Crystal record: AgBi2 (P-3m1)

This crystal was built from HgBi2 (P-3m1; itself a constructed crystal) by replacing Hg by Ag.

Structure relaxed by PBEsol in the program VASP. Relaxed separately: the hybrid HSE06 (VASP) and PBEsol+D3 (GPAW).

Computing times, on virtual CPUs of a shared Intel Xeon server
Method | k-points | One run
PBEsol (VASP) | 9×9×7 | not given
PBEsol+D3 (GPAW) | 9×9×7 | 74 s on 2 CPUs
mBEEF (VASP) | 9×9×7 | not given
HSE06 (VASP) | 8×8×6 | not given
One run is the wall time to compute the 3-atom cell from scratch, at fixed geometry with those k-points, plus any analysis of its bands, orbitals and charges, which differs between methods. HSE06 (VASP) takes its exact exchange from every second k-point along each axis.

A machine-learned potential finds that this structure, once disturbed, distorts and gains at least 27 meV per atom. PBEsol: This metal's shear constants change too much with the k-mesh or smearing to give. The Fermi velocity is from interpolated bands, which at times puts it 10 to 20% too low. HSE06 tends to make a metal's bands too wide and its moments too large, so a GGA is often nearer to measurement. The density of states is a broadened average over interpolated bands, and can be 20% or more from the value at the Fermi level itself.

The crystal is trigonal (P-3m1). Its primitive cell in POSCAR format:
AgBi2
1.0
4.4016 0 0
-2.2008 3.8119 0
0 0 4.9003
Ag Bi
1 2
Direct
0 0 0
0.3333 0.6667 0.2804
0.6667 0.3333 0.7196

In PBEsol it is unstable against its elements.

Property | Method and value
Formation energy (eV/atom) | PBEsol gives 0.121, HSE06 gives 0.159, PBEsol+D3 gives 0.133
Volume per atom (Å³) | PBEsol gives 27.41, HSE06 gives 28.51, PBEsol+D3 gives 26.59
Bulk modulus (GPa) | PBEsol gives 62
Density of states at E_F (states/eV per atom) | PBEsol gives 0.64, HSE06 gives 0.44, PBEsol+D3 gives 0.62
Highest phonon at Γ (cm⁻¹) | PBEsol gives 134
Mean Fermi velocity (10⁵ m/s) | PBEsol gives 8.0, HSE06 gives 8.8, PBEsol+D3 gives 8.1

It has no band gap in PBEsol, and the states at the Fermi level are mainly Bi p. It has none in HSE06 either. Local-orbital vdW-DF2 in the program SIESTA disagrees on the volume per atom, giving 33.12 Å³. BEEF-vdW in the program VASP has no result, as it relaxes the parent to another structure. The machine-learned potential MACE-MPA-0 has no result, as it relaxes the parent to another structure.